Relaxed structures from a DFT study of a regular Si-O bond near the interface of amorphous HfO2 on amorphous SiO2

They can include metastable forms and reference structures, such as a clean host or a free molecule. Learned potentials proposed many of the starting structures, and made any amorphous part.

A reaction's end (H2Hf40O151Si35), relaxed in r2SCAN:
228
Lattice="11 0 0 0 11 0 0 0 24.3671" pbc="T T T"
O 7.033 3.707 0.069
Si 7.989 2.39 0.187
Hf 8.046 7.364 0.17
Hf 3.336 10.787 0.213
O 1.21 3.27 0.555
O 0.839 8.75 0.618
O 7.016 1.278 0.925
Hf 4.341 7.618 0.898
O 9.303 2.815 1.083
Hf 10.607 4.61 1.175
O 6.254 8.023 1.225
O 1.662 0.29 1.27
O 9.043 8.73 1.414
Hf 10.833 10.438 1.412
O 8.721 5.844 1.51
Hf 7.264 10.102 1.48
O 3.999 0.921 1.857
O 3.474 9.306 1.866
O 9.002 0.162 1.984
Hf 2.244 2.126 2.062
O 0.659 5.883 2.293
O 4.158 3.402 2.514
O 3.445 6.727 2.466
Hf 5.656 1.977 2.692
O 0.153 1.385 2.896
O 5.841 10.817 2.927
O 7.377 3.034 2.976
O 0.195 9.161 3.025
Hf 9.233 1.896 3.112
O 9.818 4.134 3.24
Hf 7.906 4.989 3.227
Hf 1.623 7.651 3.206
O 7.536 9.146 3.304
O 1.498 3.47 3.395
Hf 9.332 8.295 3.42
Hf 3.733 10.478 3.49
O 5.984 5.521 3.633
Hf 4.016 5.113 3.668
O 2.548 1.031 3.909
Hf 0.392 5.003 4.339
O 8.353 6.679 4.349
O 8.175 0.606 4.365
O 10.921 7.116 4.409
O 2.756 8.778 4.449
O 5.357 1.713 4.624
O 2.198 5.998 4.585
Hf 6.675 10.11 4.85
Hf 1.124 1.984 4.988
O 10.003 2.328 5.167
O 4.686 10.195 5.212
O 3.884 3.9 5.307
O 9.273 9.106 5.32
O 6.15 8.182 5.445
O 7.65 4.434 5.45
O 4.482 6.302 5.569
O 0.293 0.167 5.678
Hf 6.549 6.232 5.718
O 1.284 3.885 5.815
O 10.186 5.308 6.039
Hf 9.209 0.341 6.074
Hf 4.123 8.384 6.115
Hf 9.837 7.313 6.228
Hf 4.458 2.222 6.333
O 2.432 1.653 6.605
Hf 9.094 3.622 6.578
Hf 2.768 5.171 6.576
O 7.304 10.654 6.699
O 8.056 6.812 7.069
O 0.482 8.05 7.122
O 8.387 1.837 7.15
Hf 0.838 10.09 7.228
O 2.787 9.733 7.323
O 4.894 0.578 7.517
O 3.177 7.034 7.456
O 5.931 2.905 7.579
O 9.813 10.319 7.762
O 3.436 3.703 7.925
O 5.09 8.77 7.874
O 0.008 3.057 7.994
O 1.271 5.514 8.01
O 5.849 5.782 8.046
Hf 6.774 0.991 8.217
Hf 1.837 2.26 8.491
O 8.8 4.25 8.491
O 0.904 0.472 8.688
Hf 1.679 7.418 8.787
Hf 4.029 10.355 8.926
Hf 7.809 6.056 8.959
Hf 5.125 4.024 9.223
Hf 10.838 4.643 9.218
O 9.819 6.518 9.204
Hf 4.903 7.383 9.302
O 3.344 1.296 9.483
O 8.444 1.13 9.64
O 3.187 8.505 9.645
O 0.436 8.949 9.585
O 6.098 10.469 9.577
Hf 10.103 10.813 9.73
O 6.937 7.628 9.773
O 3.803 5.801 9.913
O 5.979 2.22 10.034
O 6.875 4.65 10.185
O 1.4 3.55 10.262
Hf 7.993 2.933 10.55
O 1.077 6.266 10.474
O 9.072 9.28 10.653
O 9.853 3.728 10.884
Hf 10.415 7.674 10.876
O 4.007 3.656 10.996
Hf 7.06 9.369 10.968
O 10.845 0.928 11.131
O 3.893 10.599 11.237
O 5.127 8.342 11.253
Hf 4.21 1.682 11.367
Hf 2.604 5.076 11.436
O 8.927 6.62 11.803
Hf 0.281 2.641 11.889
Si 4.18 9.31 12.165
O 7.343 10.89 12.162
O 2.387 1.926 12.318
O 7.866 2.443 12.413
O 0.367 7.82 12.559
O 5.439 1.576 12.891
O 7.236 8.194 12.928
Si 7.005 1.203 13.026
O 1.031 4.373 12.98
O 3.481 5.91 13.004
O 2.927 8.686 12.969
Si 8.368 7.028 13.242
O 5.202 9.739 13.387
Si 1.875 1.451 13.816
O 0.339 1.903 13.761
O 2.068 10.884 13.963
O 7.7 5.836 14.099
Si 0.038 7.616 14.123
Si 6.162 8.666 14.112
O 9.426 7.799 14.193
O 9.659 4.178 14.268
Si 2.325 9.36 14.327
Si 0.251 4.596 14.434
Si 4.326 6.04 14.367
O 5.366 7.305 14.394
O 7.447 0.942 14.563
O 5.061 4.606 14.593
O 0.429 6.173 14.699
O 2.797 2.201 14.888
O 0.954 8.72 14.861
Si 8.394 4.772 15.121
O 7.048 9.389 15.26
O 3.384 9.271 15.55
O 7.224 3.792 15.707
Si 7.61 10.869 15.731
O 0.707 3.891 15.817
O 3.506 6.302 15.762
Si 5.611 3.897 15.951
O 4.943 2.449 16.269
O 9.152 10.89 16.291
Si 3.392 2.002 16.373
O 9.068 5.495 16.393
H 9.761 9.045 16.456
O 0.265 1.433 16.825
O 10.098 8.213 16.805
O 3.108 0.499 16.87
O 6.729 0.291 17.008
Si 3.342 9.924 17.026
Si 0.877 2.94 17.106
O 5.097 4.807 17.213
Si 4.28 6.22 17.195
H 10.963 8.446 17.156
O 2.479 2.894 17.375
O 5.459 7.313 17.395
Si 9.985 0.663 17.473
O 4.728 9.781 17.773
Si 8.979 5.716 17.982
O 2.315 9.083 17.962
Si 6.131 10.385 18.186
O 9.106 1.785 18.257
O 3.199 6.545 18.357
O 7.771 6.647 18.383
O 0.132 3.442 18.459
O 7.037 9.091 18.525
O 10.332 6.318 18.601
Si 6.512 7.559 18.602
O 10.406 10.595 18.619
O 8.656 4.299 18.698
Si 9.653 3.1 19.052
Si 2.62 7.904 19.059
O 5.967 0.289 19.492
O 1.25 7.566 19.775
Si 10.712 7.157 19.913
O 5.89 7.18 20.052
Si 9.897 10.159 20.107
O 3.638 8.44 20.216
O 9.893 8.543 20.174
O 8.415 10.725 20.416
Si 7.027 0.503 20.677
O 9.667 2.893 20.672
O 7.221 2.088 20.799
Si 4.717 7.59 21.088
O 10.505 6.151 21.167
O 10.884 10.842 21.205
Si 8.357 2.868 21.634
O 3.932 6.301 21.678
O 7.798 4.336 21.997
O 6.341 10.966 22.025
O 5.41 8.5 22.26
Si 0.415 0.329 22.648
O 0.978 1.87 22.587
O 5.195 4.249 22.66
Si 10.674 6.597 22.711
O 1.041 7.524 22.671
O 2.583 4.13 22.759
Si 3.866 5.166 22.854
O 8.55 2.067 23.049
Si 6.15 9.732 23.016
O 1.728 10.297 22.973
Si 6.683 4.649 23.144
O 9.431 7.477 23.174
Si 1.969 2.811 23.49
O 6.781 6.179 23.564
Si 1.602 8.702 23.585
O 10.776 5.35 23.744
O 3.205 8.644 23.849
O 7.52 9.347 23.79
O 10.447 0.042 23.881
O 3.112 1.81 24.064
O 3.916 5.947 24.261
O 5.29 10.278 24.297

A reaction's end (H2Hf40O151Si35), relaxed in r2SCAN:
228
Lattice="11 0 0 0 11 0 0 0 24.3671" pbc="T T T"
Hf 7.973 7.411 0.096
Si 7.947 2.397 0.223
O 6.969 3.703 0.15
Hf 3.291 10.772 0.223
O 0.802 8.681 0.524
O 1.115 3.295 0.569
O 6.988 1.263 0.941
Hf 4.297 7.582 0.896
O 9.271 2.83 1.091
Hf 10.54 4.668 1.121
O 1.542 0.273 1.248
O 6.193 8.127 1.163
O 9.008 8.726 1.345
Hf 10.774 10.322 1.27
O 8.664 5.88 1.46
Hf 7.252 10.128 1.458
O 3.459 9.309 1.821
O 9.031 0.162 1.936
O 3.939 0.891 1.868
Hf 2.177 2.11 2.062
O 0.609 5.891 2.264
O 4.143 3.377 2.501
O 3.407 6.731 2.492
Hf 5.618 1.963 2.697
O 0.154 9.114 2.95
O 5.81 10.798 2.903
O 0.169 1.512 2.965
O 7.35 3.006 2.982
Hf 9.227 1.894 3.103
O 9.78 4.154 3.208
Hf 7.848 4.976 3.179
Hf 1.584 7.622 3.222
O 7.525 9.141 3.259
O 1.569 3.528 3.404
Hf 9.299 8.262 3.384
Hf 3.692 10.462 3.49
O 5.921 5.489 3.598
Hf 3.936 5.063 3.663
O 2.514 1.011 3.914
O 8.163 0.575 4.336
Hf 0.347 4.986 4.324
O 8.296 6.654 4.306
O 10.872 7.097 4.401
O 2.707 8.783 4.434
O 5.32 1.683 4.623
O 2.144 5.994 4.599
Hf 6.646 10.083 4.822
Hf 1.078 1.977 4.979
O 9.951 2.327 5.168
O 4.657 10.172 5.202
O 3.845 3.874 5.319
O 9.23 9.07 5.282
O 7.591 4.414 5.42
O 6.109 8.161 5.404
O 4.439 6.28 5.564
O 0.244 0.155 5.677
Hf 6.497 6.209 5.673
O 1.228 3.868 5.814
O 10.129 5.287 6.021
Hf 9.162 0.327 6.07
Hf 4.08 8.359 6.112
Hf 9.778 7.29 6.217
Hf 4.409 2.18 6.333
O 2.386 1.617 6.603
Hf 9.024 3.605 6.558
Hf 2.712 5.135 6.586
O 7.258 10.628 6.672
O 7.991 6.78 7.048
O 8.335 1.81 7.149
O 0.422 8.016 7.12
Hf 0.786 10.06 7.22
O 2.74 9.709 7.319
O 3.09 7.01 7.427
O 4.848 0.537 7.525
O 5.883 2.861 7.576
O 9.757 10.273 7.748
O 3.381 3.655 7.928
O 5.042 8.707 7.87
O 10.958 3.015 7.986
O 1.215 5.462 8.028
O 5.779 5.742 8.062
Hf 6.729 0.944 8.219
Hf 1.78 2.207 8.485
O 8.749 4.224 8.47
O 0.827 0.433 8.688
Hf 1.617 7.373 8.788
Hf 7.733 6.015 8.941
Hf 3.987 10.305 8.931
Hf 5.075 3.973 9.217
Hf 10.756 4.584 9.221
O 9.741 6.472 9.212
Hf 4.852 7.333 9.323
O 3.265 1.213 9.494
O 8.393 1.074 9.647
O 3.13 8.464 9.638
O 0.367 8.897 9.585
O 6.059 10.409 9.578
Hf 10.041 10.755 9.735
O 6.888 7.571 9.811
O 3.732 5.761 9.917
O 5.923 2.158 10.029
O 6.828 4.593 10.181
O 1.32 3.459 10.268
O 0.991 6.21 10.473
Hf 7.917 2.867 10.578
O 8.997 9.228 10.665
O 3.936 3.579 10.943
O 9.794 3.625 10.876
Hf 10.341 7.626 10.872
Hf 6.996 9.341 11.021
O 10.792 0.807 11.183
O 5.065 8.284 11.259
O 3.874 10.544 11.272
Hf 4.145 1.622 11.38
Hf 2.484 4.957 11.375
Hf 0.213 2.541 11.914
O 8.94 6.518 11.864
Si 4.13 9.247 12.196
O 7.238 10.875 12.2
O 2.344 1.868 12.37
O 7.776 2.411 12.441
O 0.31 7.825 12.548
O 5.343 1.542 12.92
O 0.925 4.28 12.938
O 7.263 8.101 12.98
O 2.842 8.68 12.989
Si 6.911 1.181 13.092
O 3.225 5.581 13.067
Si 8.364 6.905 13.296
O 5.197 9.576 13.414
O 0.321 1.931 13.84
Si 1.847 1.438 13.892
O 5.151 6.988 13.913
Si 6.004 8.322 14.04
O 1.925 10.86 14.04
O 7.657 5.726 14.142
Si 0.088 7.501 14.097
O 9.672 4.124 14.335
Si 4.188 5.775 14.32
O 9.47 7.535 14.319
Si 2.249 9.34 14.365
Si 0.275 4.501 14.452
O 5.003 4.407 14.633
O 8.811 10.002 14.625
O 7.294 1.04 14.658
O 0.553 6.08 14.653
O 0.92 8.613 14.915
H 9.004 9.105 14.916
O 2.816 2.153 14.956
Si 8.413 4.716 15.176
O 6.629 8.485 15.498
O 3.367 9.303 15.525
Si 8.26 0.148 15.591
O 7.258 3.756 15.802
O 3.533 6.228 15.756
O 0.759 3.915 15.895
Si 5.647 3.817 16.003
O 9.518 0.97 16.177
H 6.078 8.12 16.216
Si 3.451 2.017 16.44
O 5.034 2.357 16.352
O 9.12 5.472 16.416
O 3.114 0.546 16.992
Si 3.528 9.995 16.975
O 7.546 10.687 16.967
O 5.165 4.805 17.225
Si 4.227 6.134 17.218
O 0.669 1.635 17.285
Si 1.105 3.195 17.299
O 5.077 10.018 17.306
O 2.726 3.131 17.392
O 5.288 7.346 17.549
Si 10.224 1.006 17.61
Si 8.993 5.839 17.97
O 2.666 9.103 18.002
Si 6.44 10.331 18.048
O 7.651 6.65 18.189
O 3.102 6.419 18.35
O 10.262 6.726 18.409
O 10.353 10.633 18.471
O 9.437 2.031 18.587
O 0.376 3.809 18.639
Si 6.416 7.453 18.743
O 8.869 4.54 18.906
O 6.833 8.996 18.884
Si 2.715 7.865 19.037
O 6.272 0.498 19.144
Si 9.923 3.396 19.296
O 1.293 7.688 19.714
Si 10.746 7.318 19.828
Si 9.969 10.278 20.017
O 5.906 6.863 20.158
O 3.77 8.314 20.189
O 9.947 8.677 20.185
O 8.521 10.841 20.401
Si 7.111 0.597 20.517
O 7.322 2.167 20.782
O 9.787 3.157 20.907
O 10.489 6.223 21.008
Si 4.76 7.466 21.15
O 0.021 10.958 21.056
Si 8.381 2.956 21.704
O 6.299 10.907 21.729
O 3.877 6.269 21.776
O 7.739 4.384 22.097
O 5.466 8.447 22.239
Si 0.438 0.312 22.573
O 0.961 1.86 22.607
Si 10.604 6.604 22.592
O 0.966 7.547 22.564
O 5.129 4.197 22.727
O 2.512 4.112 22.774
Si 3.801 5.115 22.925
Si 6.123 9.799 22.875
O 1.744 10.277 22.93
O 9.314 7.431 23.049
O 8.501 2.09 23.087
Si 6.6 4.639 23.228
Si 1.897 2.815 23.535
Si 1.595 8.666 23.507
O 10.724 5.375 23.654
O 6.635 6.171 23.66
O 7.459 9.442 23.74
O 10.409 10.938 23.732
O 3.185 8.572 23.819
O 5.181 10.435 24.041
O 3.03 1.844 24.168
O 3.833 5.87 24.343

A reaction's end (H2Hf40O151Si35), relaxed in r2SCAN:
228
Lattice="11 0 0 0 11 0 0 0 24.3671" pbc="T T T"
O 5.245 10.102 0.035
O 7.022 3.683 0.136
Si 8.006 2.372 0.204
Hf 8.058 7.333 0.203
Hf 3.299 10.756 0.189
O 0.756 8.726 0.51
O 1.247 3.248 0.552
O 7.039 1.228 0.907
Hf 4.364 7.642 0.893
O 9.332 2.789 1.087
Hf 10.642 4.607 1.132
O 1.645 0.26 1.238
O 6.285 8 1.326
O 8.773 5.752 1.423
Hf 10.83 10.371 1.373
O 9.056 8.674 1.456
Hf 7.289 10.047 1.528
O 3.997 0.868 1.833
O 3.378 9.243 1.881
O 9.038 0.132 1.994
Hf 2.249 2.088 2.063
O 0.679 5.869 2.282
O 4.191 3.349 2.484
O 3.496 6.708 2.461
Hf 5.677 1.929 2.66
O 0.212 1.393 2.91
O 5.842 10.772 2.915
O 7.409 2.962 2.953
O 0.256 9.111 2.998
Hf 9.289 1.868 3.113
Hf 7.938 4.917 3.133
O 9.861 4.107 3.221
Hf 1.69 7.619 3.224
O 1.565 3.459 3.392
O 7.621 9.19 3.378
O 6.02 5.471 3.534
Hf 9.396 8.278 3.487
Hf 3.737 10.434 3.486
Hf 4.056 5.069 3.625
O 2.584 0.998 3.903
O 8.346 6.636 4.227
Hf 0.427 4.979 4.329
O 8.236 0.595 4.389
O 10.965 7.08 4.453
O 2.796 8.742 4.479
O 5.44 1.665 4.613
O 2.253 5.963 4.571
Hf 6.681 10.168 4.866
Hf 1.171 1.97 4.991
O 10.053 2.321 5.169
O 4.688 10.197 5.217
O 3.952 3.868 5.277
O 7.671 4.398 5.378
O 6.197 8.214 5.412
O 9.374 9.028 5.392
O 4.576 6.278 5.521
Hf 6.64 6.258 5.563
O 0.35 0.152 5.682
O 1.343 3.868 5.804
O 10.217 5.265 6.029
Hf 9.272 0.314 6.093
Hf 4.197 8.364 6.116
Hf 4.532 2.204 6.319
Hf 9.938 7.264 6.343
Hf 9.085 3.609 6.537
Hf 2.845 5.14 6.543
O 2.506 1.64 6.584
O 7.356 10.648 6.709
O 8.06 6.751 7.008
O 0.637 8.02 7.088
O 8.476 1.806 7.186
Hf 0.915 10.06 7.225
O 2.865 9.717 7.328
O 3.277 6.99 7.428
O 4.952 0.576 7.514
O 6.011 2.899 7.572
O 9.882 10.264 7.754
O 3.52 3.676 7.911
O 5.163 8.742 7.879
O 0.08 3.032 7.983
O 1.355 5.472 7.971
Hf 6.825 0.997 8.223
O 5.889 5.753 8.15
O 8.873 4.266 8.445
Hf 1.907 2.255 8.462
O 0.951 0.475 8.661
Hf 1.797 7.374 8.754
Hf 7.862 6.028 8.932
Hf 4.093 10.33 8.931
O 9.921 6.586 8.952
Hf 5.189 4.019 9.231
Hf 10.888 4.623 9.165
Hf 4.992 7.374 9.329
O 3.378 1.25 9.484
O 0.552 8.929 9.514
O 3.27 8.485 9.642
O 6.137 10.481 9.556
O 8.485 1.083 9.685
O 7.034 7.639 9.734
Hf 10.172 10.829 9.703
O 3.831 5.807 9.913
O 6.023 2.2 10.036
O 1.465 3.532 10.235
O 6.965 4.607 10.208
O 1.11 6.223 10.412
Hf 8.006 2.868 10.642
O 9.17 9.269 10.579
Hf 10.492 7.665 10.727
O 9.897 3.604 10.817
Hf 7.156 9.387 10.913
O 4.051 3.65 11.009
O 10.947 0.836 11.158
O 5.221 8.355 11.278
O 3.979 10.572 11.283
Hf 4.22 1.656 11.357
Hf 2.657 5.075 11.425
O 9.197 6.249 11.551
Hf 0.348 2.592 11.829
Si 4.296 9.302 12.234
O 2.414 1.856 12.318
O 7.377 10.808 12.271
O 0.448 7.819 12.424
O 7.573 7.951 12.443
O 7.879 2.356 12.501
O 5.432 1.536 12.874
O 1.083 4.32 12.93
Si 8.508 6.695 12.923
O 3.542 5.987 12.973
O 3.01 8.72 13.04
Si 6.975 1.133 13.112
H 7.669 8.575 13.292
O 5.292 9.726 13.471
O 0.346 1.926 13.738
Si 1.873 1.446 13.824
O 7.674 5.656 13.841
O 9.526 7.407 14.016
Si 0.159 7.495 13.963
O 2.027 10.885 14.066
O 9.69 4.204 14.25
Si 0.305 4.538 14.389
Si 4.336 6.129 14.368
Si 2.321 9.354 14.377
O 5.42 7.382 14.529
O 7.606 8.966 14.54
O 5.061 4.691 14.598
O 0.625 6.107 14.612
O 7.201 0.988 14.716
Si 5.93 8.91 14.705
O 0.93 8.646 14.799
O 2.78 2.272 14.859
Si 8.372 4.776 15.036
H 8.234 8.376 14.984
O 3.371 9.263 15.627
O 7.202 3.849 15.72
O 3.442 6.358 15.724
O 0.678 3.865 15.804
Si 5.583 3.998 15.969
O 6.054 9.937 15.957
Si 7.214 0.148 16.078
O 4.861 2.58 16.309
O 8.979 5.638 16.276
Si 3.325 2.063 16.362
O 8.805 10.991 16.465
O 3.024 0.537 16.762
O 0.083 1.464 16.87
Si 0.775 2.942 17.118
Si 3.273 9.99 17.092
O 5.107 4.974 17.201
Si 4.169 6.316 17.182
O 2.375 2.876 17.398
O 5.213 7.545 17.42
O 6.59 0.721 17.47
Si 9.778 0.735 17.544
Si 8.83 5.874 17.871
O 2.228 9.104 17.958
O 7.572 6.812 18.098
O 4.504 10.047 18.087
O 9.003 1.927 18.339
O 3.055 6.544 18.334
O 0.045 3.566 18.43
Si 5.946 10.595 18.445
O 10.119 6.635 18.462
Si 6.361 7.72 18.561
O 6.871 9.256 18.582
O 8.594 4.488 18.662
O 10.215 10.649 18.663
Si 2.513 7.921 19.048
Si 9.57 3.266 19.053
O 1.131 7.615 19.753
O 5.777 0.275 19.879
Si 10.585 7.262 19.875
O 5.844 7.213 20.011
O 3.543 8.4 20.222
Si 9.778 10.235 20.169
O 9.776 8.621 20.252
O 8.314 10.796 20.553
O 9.6 3.089 20.673
Si 6.957 0.594 20.906
O 7.174 2.182 20.887
O 10.406 6.174 21.071
Si 4.683 7.616 21.074
O 10.828 10.914 21.201
Si 8.333 2.979 21.676
O 3.97 6.306 21.703
O 7.767 4.43 22.092
O 5.411 8.588 22.183
O 6.378 0.112 22.327
Si 0.393 0.348 22.644
O 0.968 1.883 22.581
Si 10.646 6.553 22.639
O 1.003 7.502 22.585
O 5.17 4.237 22.739
O 2.583 4.128 22.755
Si 3.85 5.177 22.882
O 1.693 10.288 22.923
O 8.582 2.135 23.054
Si 6.143 9.724 23.086
Si 6.64 4.662 23.245
O 9.394 7.391 23.161
Si 1.986 2.796 23.477
Si 1.567 8.678 23.509
O 10.813 5.302 23.665
O 6.674 6.189 23.694
O 3.163 8.628 23.819
O 7.517 9.291 23.824
O 10.425 0.062 23.876
O 3.123 1.763 24.011
O 3.859 5.971 24.279

A reaction's end (H2Hf40O151Si35), relaxed in r2SCAN:
228
Lattice="11 0 0 0 11 0 0 0 24.3671" pbc="T T T"
O 7.027 3.709 0.076
Si 7.983 2.391 0.19
Hf 8.04 7.371 0.155
Hf 3.322 10.777 0.22
O 1.204 3.28 0.564
O 0.814 8.747 0.593
O 7.011 1.277 0.928
Hf 4.336 7.614 0.899
O 9.3 2.819 1.082
Hf 10.597 4.625 1.156
O 6.248 8.029 1.223
O 1.65 0.282 1.276
O 9.04 8.732 1.404
Hf 10.823 10.427 1.4
O 8.718 5.849 1.5
Hf 7.259 10.101 1.478
O 3.994 0.912 1.864
O 3.458 9.3 1.869
O 9.002 0.162 1.982
Hf 2.239 2.122 2.063
O 0.655 5.884 2.284
O 4.16 3.397 2.516
O 3.446 6.724 2.472
Hf 5.654 1.973 2.696
O 0.156 1.402 2.9
O 5.838 10.81 2.929
O 7.374 3.033 2.977
O 0.196 9.152 3.014
Hf 9.234 1.899 3.107
O 9.817 4.138 3.231
Hf 7.903 4.989 3.22
Hf 1.626 7.648 3.211
O 7.537 9.143 3.3
O 1.513 3.474 3.401
Hf 9.332 8.29 3.412
Hf 3.729 10.475 3.494
O 5.981 5.517 3.636
Hf 4.012 5.104 3.671
O 2.546 1.027 3.914
Hf 0.39 5.001 4.333
O 8.352 6.676 4.344
O 8.172 0.606 4.362
O 10.921 7.114 4.406
O 2.751 8.777 4.457
O 5.354 1.707 4.628
O 2.195 5.995 4.587
Hf 6.676 10.104 4.85
Hf 1.122 1.988 4.985
O 9.999 2.332 5.167
O 4.687 10.188 5.215
O 3.882 3.895 5.314
O 9.271 9.103 5.312
O 7.647 4.433 5.449
O 6.151 8.177 5.447
O 4.48 6.298 5.574
O 0.286 0.169 5.662
Hf 6.546 6.226 5.719
O 1.279 3.885 5.817
O 10.183 5.308 6.032
Hf 9.203 0.347 6.071
Hf 4.123 8.379 6.12
Hf 9.833 7.313 6.222
Hf 4.454 2.213 6.337
O 2.426 1.647 6.608
Hf 9.092 3.624 6.576
Hf 2.763 5.166 6.581
O 7.303 10.653 6.698
O 8.057 6.808 7.07
O 0.472 8.056 7.125
O 8.382 1.839 7.15
Hf 0.841 10.095 7.207
O 2.786 9.723 7.326
O 4.89 0.571 7.526
O 3.173 7.029 7.463
O 5.926 2.897 7.584
O 9.816 10.32 7.755
O 3.429 3.696 7.931
O 5.089 8.764 7.879
O 0.011 3.054 8.004
O 1.26 5.52 8.006
O 5.849 5.777 8.048
Hf 6.773 0.986 8.222
Hf 1.832 2.253 8.494
O 8.807 4.256 8.487
O 0.908 0.459 8.678
Hf 1.667 7.423 8.788
Hf 4.024 10.345 8.934
Hf 7.808 6.051 8.96
Hf 5.124 4.015 9.23
Hf 10.838 4.647 9.223
O 9.813 6.52 9.228
Hf 4.899 7.373 9.305
O 3.337 1.282 9.492
O 8.436 1.123 9.638
O 0.428 8.951 9.603
O 6.093 10.458 9.591
O 3.184 8.495 9.65
Hf 10.106 10.796 9.72
O 6.932 7.621 9.782
O 3.813 5.785 9.915
O 5.976 2.212 10.04
O 6.88 4.638 10.183
O 1.402 3.554 10.268
O 1.081 6.265 10.472
Hf 7.993 2.92 10.56
O 9.052 9.274 10.645
O 9.848 3.736 10.891
Hf 10.411 7.676 10.9
O 4.003 3.643 11.005
Hf 7.043 9.35 10.981
O 10.828 0.968 11.089
O 5.12 8.318 11.268
O 3.896 10.581 11.251
Hf 4.204 1.668 11.37
Hf 2.613 5.079 11.439
O 8.937 6.619 11.83
Hf 0.286 2.656 11.881
Si 4.181 9.294 12.186
O 7.373 10.894 12.166
O 2.381 1.897 12.321
O 7.858 2.439 12.426
O 0.383 7.761 12.574
O 5.431 1.555 12.894
H 9.147 10.581 12.88
Si 6.997 1.198 13.045
O 1.051 4.346 13
O 3.504 5.911 12.995
O 7.278 8.191 12.963
O 2.926 8.684 12.996
Si 8.382 6.994 13.28
O 5.232 9.725 13.381
O 9.842 10.317 13.495
H 10.319 0.138 13.689
O 0.323 1.856 13.748
Si 1.873 1.428 13.819
O 2.03 10.862 13.994
O 7.671 5.789 14.088
Si 0.063 7.58 14.133
Si 6.187 8.661 14.134
O 9.677 4.186 14.27
O 9.453 7.64 14.304
Si 4.338 6.039 14.367
O 5.38 7.303 14.41
Si 2.307 9.338 14.361
Si 0.274 4.587 14.455
O 7.438 0.933 14.576
O 5.073 4.604 14.594
O 0.507 6.151 14.728
O 2.793 2.194 14.882
O 0.955 8.67 14.914
Si 8.399 4.76 15.12
O 7.069 9.379 15.281
O 3.398 9.273 15.553
O 7.235 3.791 15.736
O 3.49 6.29 15.745
Si 7.688 10.848 15.73
O 0.705 3.859 15.831
Si 5.617 3.901 15.957
O 4.957 2.446 16.258
O 9.214 10.913 16.29
Si 3.405 2.001 16.365
O 9.087 5.498 16.384
O 3.107 0.506 16.864
O 0.32 1.426 16.873
O 6.826 0.274 17.027
Si 3.366 9.934 17.026
Si 0.913 2.938 17.134
O 5.088 4.817 17.209
Si 4.23 6.208 17.194
O 2.518 2.914 17.373
O 5.359 7.345 17.431
Si 10.021 0.653 17.485
O 4.769 9.828 17.739
Si 8.948 5.731 17.968
O 2.358 9.094 17.968
Si 6.175 10.386 18.184
O 9.166 1.804 18.274
O 3.127 6.507 18.345
O 7.654 6.574 18.283
O 0.188 3.465 18.492
O 10.232 6.539 18.506
Si 6.458 7.543 18.604
O 7.03 9.058 18.554
O 10.401 10.573 18.633
O 8.736 4.336 18.745
Si 2.605 7.896 19.043
Si 9.709 3.11 19.079
O 5.985 0.295 19.487
O 1.228 7.599 19.766
Si 10.686 7.221 19.891
O 5.892 7.144 20.072
Si 9.894 10.193 20.128
O 3.641 8.408 20.196
O 9.872 8.583 20.241
O 8.418 10.763 20.439
Si 7.021 0.527 20.684
O 9.685 2.895 20.698
O 7.216 2.113 20.804
O 10.488 6.161 21.108
Si 4.712 7.578 21.091
O 10.895 10.883 21.204
Si 8.362 2.877 21.642
O 3.923 6.301 21.697
O 7.81 4.347 22.012
O 6.326 10.984 22.028
O 5.4 8.509 22.25
O 0.983 1.881 22.598
O 1.02 7.525 22.644
Si 0.42 0.343 22.652
O 5.197 4.246 22.658
Si 10.658 6.586 22.666
O 2.586 4.13 22.769
Si 3.869 5.161 22.865
Si 6.138 9.741 23.009
O 1.726 10.299 22.971
O 8.541 2.066 23.053
Si 6.682 4.651 23.149
O 9.41 7.454 23.144
Si 1.968 2.818 23.505
O 6.764 6.181 23.57
Si 1.588 8.695 23.568
O 10.768 5.341 23.708
O 3.189 8.63 23.849
O 7.51 9.353 23.782
O 10.444 0.052 23.877
O 3.102 1.814 24.093
O 3.921 5.934 24.276
O 5.276 10.276 24.294
